Relaxed structures from a DFT study of O3 adsorbed on bare Ir(111)

They can include metastable forms and reference structures, such as a clean host or a free molecule. Learned potentials proposed many of the starting structures, and made any amorphous part.

A slab (Ir64O3), relaxed in r2SCAN+rVV10 with the first 32 atoms held:
67
Lattice="10.8437 0 0 -5.4218 9.3909 0 0 0 24" pbc="T T F"
Ir 0 1.565 5
Ir 2.711 1.565 5
Ir 5.422 1.565 5
Ir 8.133 1.565 5
Ir -1.355 3.913 5
Ir 1.355 3.913 5
Ir 4.066 3.913 5
Ir 6.777 3.913 5
Ir -2.711 6.261 5
Ir 0 6.261 5
Ir 2.711 6.261 5
Ir 5.422 6.261 5
Ir -4.066 8.608 5
Ir -1.355 8.608 5
Ir 1.355 8.608 5
Ir 4.066 8.608 5
Ir 1.355 0.783 7.213
Ir 4.066 0.783 7.213
Ir 6.777 0.783 7.213
Ir 9.488 0.783 7.213
Ir 0 3.13 7.213
Ir 2.711 3.13 7.213
Ir 5.422 3.13 7.213
Ir 8.133 3.13 7.213
Ir -1.355 5.478 7.213
Ir 1.355 5.478 7.213
Ir 4.066 5.478 7.213
Ir 6.777 5.478 7.213
Ir -2.711 7.826 7.213
Ir 0 7.826 7.213
Ir 2.711 7.826 7.213
Ir 5.422 7.826 7.213
Ir -1.346 2.345 9.381
Ir 1.373 2.338 9.408
Ir 4.059 2.337 9.409
Ir 6.778 2.345 9.379
Ir -2.704 4.71 9.382
Ir 0.004 4.699 9.393
Ir 2.716 4.694 9.39
Ir 5.428 4.7 9.386
Ir 1.36 7.042 9.392
Ir 4.073 7.042 9.391
Ir -4.059 7.068 9.423
Ir -1.352 7.069 9.422
Ir -5.401 9.382 9.418
Ir -2.709 9.385 9.382
Ir -0.014 9.378 9.417
Ir 2.714 9.39 9.392
Ir -0.027 1.599 11.55
Ir 5.455 1.595 11.55
Ir 2.719 1.564 11.593
Ir 8.136 1.576 11.557
Ir -1.361 3.921 11.562
Ir 1.359 3.922 11.562
Ir 4.074 3.92 11.562
Ir 6.785 3.92 11.561
Ir -2.705 6.238 11.556
Ir 0.019 6.242 11.564
Ir 5.415 6.245 11.562
Ir 2.718 6.257 11.567
Ir -4.11 8.613 11.628
Ir -1.307 8.607 11.631
Ir 1.383 8.609 11.563
Ir 4.044 8.608 11.563
O -1.552 9.041 13.546
O -3.875 9.053 13.546
O 2.709 0.514 13.659

A slab (Ir64O3), relaxed in r2SCAN+rVV10 with the first 32 atoms held:
67
Lattice="10.8437 0 0 -5.4218 9.3909 0 0 0 24" pbc="T T F"
Ir 0 1.565 5
Ir 2.711 1.565 5
Ir 5.422 1.565 5
Ir 8.133 1.565 5
Ir -1.355 3.913 5
Ir 1.355 3.913 5
Ir 4.066 3.913 5
Ir 6.777 3.913 5
Ir -2.711 6.261 5
Ir 0 6.261 5
Ir 2.711 6.261 5
Ir 5.422 6.261 5
Ir -4.066 8.608 5
Ir -1.355 8.608 5
Ir 1.355 8.608 5
Ir 4.066 8.608 5
Ir 1.355 0.783 7.213
Ir 4.066 0.783 7.213
Ir 6.777 0.783 7.213
Ir 9.488 0.783 7.213
Ir 0 3.13 7.213
Ir 2.711 3.13 7.213
Ir 5.422 3.13 7.213
Ir 8.133 3.13 7.213
Ir -1.355 5.478 7.213
Ir 1.355 5.478 7.213
Ir 4.066 5.478 7.213
Ir 6.777 5.478 7.213
Ir -2.711 7.826 7.213
Ir 0 7.826 7.213
Ir 2.711 7.826 7.213
Ir 5.422 7.826 7.213
Ir 1.354 2.343 9.381
Ir 4.084 2.332 9.398
Ir 6.781 2.339 9.381
Ir 9.476 2.336 9.396
Ir -2.705 4.69 9.389
Ir 0.01 4.706 9.415
Ir 2.711 4.685 9.383
Ir 5.433 4.69 9.383
Ir -4.056 7.039 9.382
Ir -1.321 7.024 9.418
Ir 1.366 7.049 9.411
Ir 4.07 7.045 9.38
Ir -2.699 9.376 9.378
Ir 0.025 9.383 9.417
Ir 2.693 9.377 9.429
Ir 5.42 9.388 9.383
Ir 2.779 6.217 11.54
Ir -1.445 8.613 11.549
Ir -0.012 1.563 11.556
Ir 2.717 1.561 11.555
Ir 5.366 1.601 11.642
Ir 8.196 1.6 11.633
Ir -1.365 3.883 11.555
Ir 1.362 3.889 11.557
Ir 4.07 3.894 11.555
Ir 6.777 3.962 11.561
Ir -2.723 6.255 11.563
Ir -0.009 6.252 11.64
Ir 5.425 6.257 11.56
Ir -4.075 8.612 11.557
Ir 4.113 8.572 11.566
Ir 1.354 8.51 11.793
O 6.792 0.9 12.858
O 0.274 6.646 13.533
O 0.994 7.814 13.617

A slab (Ir64O3), relaxed in rev-vdW-DF2 with the first 32 atoms held:
67
Lattice="10.9141 0 0 -5.4571 9.4519 0 0 0 24.156" pbc="T T F"
Ir 0 1.575 5.033
Ir 2.729 1.575 5.033
Ir 5.457 1.575 5.033
Ir 8.186 1.575 5.033
Ir -1.364 3.938 5.033
Ir 1.364 3.938 5.033
Ir 4.092 3.938 5.033
Ir 6.821 3.938 5.033
Ir -2.729 6.302 5.033
Ir 0 6.302 5.033
Ir 2.729 6.302 5.033
Ir 5.457 6.302 5.033
Ir -4.092 8.664 5.033
Ir -1.364 8.664 5.033
Ir 1.364 8.664 5.033
Ir 4.092 8.664 5.033
Ir 1.364 0.788 7.26
Ir 4.092 0.788 7.26
Ir 6.821 0.788 7.26
Ir 9.55 0.788 7.26
Ir 0 3.15 7.26
Ir 2.729 3.15 7.26
Ir 5.457 3.15 7.26
Ir 8.186 3.15 7.26
Ir -1.364 5.514 7.26
Ir 1.364 5.514 7.26
Ir 4.092 5.514 7.26
Ir 6.821 5.514 7.26
Ir -2.729 7.877 7.26
Ir 0 7.877 7.26
Ir 2.729 7.877 7.26
Ir 5.457 7.877 7.26
Ir -1.357 2.361 9.441
Ir 6.822 2.361 9.439
Ir -2.723 4.741 9.442
Ir 5.463 4.731 9.447
Ir -2.728 9.447 9.445
Ir 8.188 -0.001 9.452
Ir 1.38 2.354 9.466
Ir 4.086 2.353 9.468
Ir 0.003 4.731 9.452
Ir 2.733 4.725 9.45
Ir -4.086 7.115 9.485
Ir -1.362 7.116 9.484
Ir 1.368 7.088 9.452
Ir 4.098 7.088 9.452
Ir -5.436 9.443 9.48
Ir -0.016 9.439 9.48
Ir -0.028 1.61 11.626
Ir 5.487 1.607 11.625
Ir 8.187 1.587 11.632
Ir -1.37 3.946 11.636
Ir 1.367 3.946 11.637
Ir 4.098 3.945 11.637
Ir 6.828 3.945 11.636
Ir -2.724 6.276 11.632
Ir 0.019 6.281 11.639
Ir 2.735 6.297 11.642
Ir 5.449 6.284 11.637
Ir 1.392 8.665 11.639
Ir 4.069 8.664 11.638
Ir 2.735 1.578 11.664
Ir -4.141 8.669 11.707
Ir -1.313 8.663 11.711
O -3.911 9.074 13.634
O -1.552 9.062 13.633
O 2.724 0.482 13.78

A slab (Ir64O3), relaxed in vdW-DF2 with the first 32 atoms held:
67
Lattice="11.2731 0 0 -5.6365 9.7628 0 0 0 24.9504" pbc="T T F"
Ir 0 1.627 5.198
Ir 2.818 1.627 5.198
Ir 5.637 1.627 5.198
Ir 8.455 1.627 5.198
Ir -1.409 4.068 5.198
Ir 1.409 4.068 5.198
Ir 4.227 4.068 5.198
Ir 7.045 4.068 5.198
Ir -2.818 6.509 5.198
Ir 0 6.509 5.198
Ir 2.818 6.509 5.198
Ir 5.637 6.509 5.198
Ir -4.227 8.949 5.198
Ir -1.409 8.949 5.198
Ir 1.409 8.949 5.198
Ir 4.227 8.949 5.198
Ir 1.409 0.814 7.499
Ir 4.227 0.814 7.499
Ir 7.045 0.814 7.499
Ir 9.864 0.814 7.499
Ir 0 3.254 7.499
Ir 2.818 3.254 7.499
Ir 5.637 3.254 7.499
Ir 8.455 3.254 7.499
Ir -1.409 5.695 7.499
Ir 1.409 5.695 7.499
Ir 4.227 5.695 7.499
Ir 7.045 5.695 7.499
Ir -2.818 8.136 7.499
Ir 0 8.136 7.499
Ir 2.818 8.136 7.499
Ir 5.637 8.136 7.499
Ir 8.455 0.004 9.728
Ir -1.385 2.426 9.727
Ir 7.023 2.425 9.728
Ir -2.816 4.908 9.728
Ir -0.003 4.879 9.728
Ir 2.821 4.875 9.746
Ir 5.641 4.878 9.725
Ir 1.408 7.323 9.746
Ir 4.234 7.322 9.746
Ir 1.452 2.402 9.809
Ir 4.188 2.404 9.799
Ir -4.216 7.374 9.799
Ir -1.415 7.377 9.807
Ir -5.582 9.744 9.809
Ir -0.051 9.74 9.807
Ir -2.816 9.76 9.991
Ir 8.451 1.643 12.002
Ir -0.095 1.681 12.009
Ir 5.722 1.672 12.007
Ir -1.425 4.062 12.002
Ir 1.37 4.131 12.005
Ir 4.269 4.122 12.004
Ir 7.051 4.064 12
Ir -2.814 6.411 12.006
Ir 0.046 6.445 12.008
Ir 5.609 6.444 12.003
Ir 2.827 6.503 12.021
Ir 1.486 8.94 12.008
Ir 4.152 8.951 12.005
Ir 2.818 1.762 12.205
Ir -4.345 8.881 12.206
Ir -1.291 8.881 12.212
O 2.805 1.725 13.983
O -4.317 8.91 13.983
O -1.319 8.896 13.99

A slab (Ir64O3), relaxed in rev-vdW-DF2 with the first 32 atoms held:
67
Lattice="10.9141 0 0 -5.4571 9.4519 0 0 0 24.156" pbc="T T F"
Ir 0 1.575 5.033
Ir 2.729 1.575 5.033
Ir 5.457 1.575 5.033
Ir 8.186 1.575 5.033
Ir -1.364 3.938 5.033
Ir 1.364 3.938 5.033
Ir 4.092 3.938 5.033
Ir 6.821 3.938 5.033
Ir -2.729 6.302 5.033
Ir 0 6.302 5.033
Ir 2.729 6.302 5.033
Ir 5.457 6.302 5.033
Ir -4.092 8.664 5.033
Ir -1.364 8.664 5.033
Ir 1.364 8.664 5.033
Ir 4.092 8.664 5.033
Ir 1.364 0.788 7.26
Ir 4.092 0.788 7.26
Ir 6.821 0.788 7.26
Ir 9.55 0.788 7.26
Ir 0 3.15 7.26
Ir 2.729 3.15 7.26
Ir 5.457 3.15 7.26
Ir 8.186 3.15 7.26
Ir -1.364 5.514 7.26
Ir 1.364 5.514 7.26
Ir 4.092 5.514 7.26
Ir 6.821 5.514 7.26
Ir -2.729 7.877 7.26
Ir 0 7.877 7.26
Ir 2.729 7.877 7.26
Ir 5.457 7.877 7.26
Ir 8.191 0.002 9.446
Ir -1.358 2.362 9.448
Ir 4.094 2.362 9.448
Ir 6.829 2.363 9.444
Ir 5.459 4.729 9.449
Ir -4.087 7.088 9.445
Ir 1.369 7.084 9.447
Ir -2.724 9.445 9.442
Ir 1.372 2.374 9.469
Ir -2.723 4.744 9.464
Ir 0.011 4.715 9.459
Ir 2.724 4.718 9.459
Ir -1.336 7.071 9.482
Ir 4.074 7.07 9.478
Ir -5.436 9.439 9.458
Ir -0.011 9.445 9.461
Ir -0.001 1.57 11.63
Ir 2.739 1.614 11.634
Ir 5.458 1.577 11.631
Ir 8.192 1.584 11.636
Ir -1.398 3.933 11.63
Ir 4.137 3.922 11.636
Ir 6.83 3.95 11.634
Ir 5.416 6.28 11.64
Ir 1.361 8.719 11.627
Ir 4.111 8.677 11.632
Ir 1.365 3.901 11.71
Ir -2.723 6.271 11.702
Ir 0.053 6.316 11.684
Ir 2.732 6.352 11.699
Ir -4.125 8.687 11.708
Ir -1.338 8.692 11.699
O -2.734 7.884 12.972
O 1.381 6.026 13.338
O 1.38 4.576 13.572

A slab (Ir64O3), relaxed in vdW-DF2 with the first 32 atoms held:
67
Lattice="11.2731 0 0 -5.6365 9.7628 0 0 0 24.9504" pbc="T T F"
Ir 0 1.627 5.198
Ir 2.818 1.627 5.198
Ir 5.637 1.627 5.198
Ir 8.455 1.627 5.198
Ir -1.409 4.068 5.198
Ir 1.409 4.068 5.198
Ir 4.227 4.068 5.198
Ir 7.045 4.068 5.198
Ir -2.818 6.509 5.198
Ir 0 6.509 5.198
Ir 2.818 6.509 5.198
Ir 5.637 6.509 5.198
Ir -4.227 8.949 5.198
Ir -1.409 8.949 5.198
Ir 1.409 8.949 5.198
Ir 4.227 8.949 5.198
Ir 1.409 0.814 7.499
Ir 4.227 0.814 7.499
Ir 7.045 0.814 7.499
Ir 9.864 0.814 7.499
Ir 0 3.254 7.499
Ir 2.818 3.254 7.499
Ir 5.637 3.254 7.499
Ir 8.455 3.254 7.499
Ir -1.409 5.695 7.499
Ir 1.409 5.695 7.499
Ir 4.227 5.695 7.499
Ir 7.045 5.695 7.499
Ir -2.818 8.136 7.499
Ir 0 8.136 7.499
Ir 2.818 8.136 7.499
Ir 5.637 8.136 7.499
Ir 7.052 2.44 9.736
Ir 5.635 4.885 9.736
Ir -4.22 7.325 9.74
Ir 1.408 7.315 9.723
Ir -2.816 9.761 9.728
Ir -1.407 2.445 9.751
Ir 4.227 2.441 9.753
Ir 1.415 2.479 9.789
Ir -2.806 4.906 9.759
Ir 0.043 4.87 9.823
Ir 2.785 4.869 9.817
Ir -1.392 7.312 9.758
Ir 4.214 7.309 9.755
Ir -0.007 9.741 9.786
Ir -5.611 9.754 9.752
Ir 2.813 9.752 9.762
Ir -0.031 1.591 11.999
Ir 5.644 1.621 12.014
Ir 8.45 1.624 12.009
Ir 2.857 1.66 12.006
Ir -1.48 4.072 12.011
Ir 4.305 4.053 12.017
Ir 7.049 4.085 12.007
Ir 5.592 6.48 12.004
Ir 4.287 8.965 12.011
Ir -2.827 6.443 12.096
Ir -0.04 6.494 12.075
Ir 2.902 6.533 12.088
Ir -4.287 8.987 12.106
Ir -1.409 9.021 12.082
Ir 1.409 9.047 12.114
Ir 1.407 3.998 12.254
O 1.404 7.328 13.296
O -2.847 8.139 13.334
O 1.385 4.115 14.036
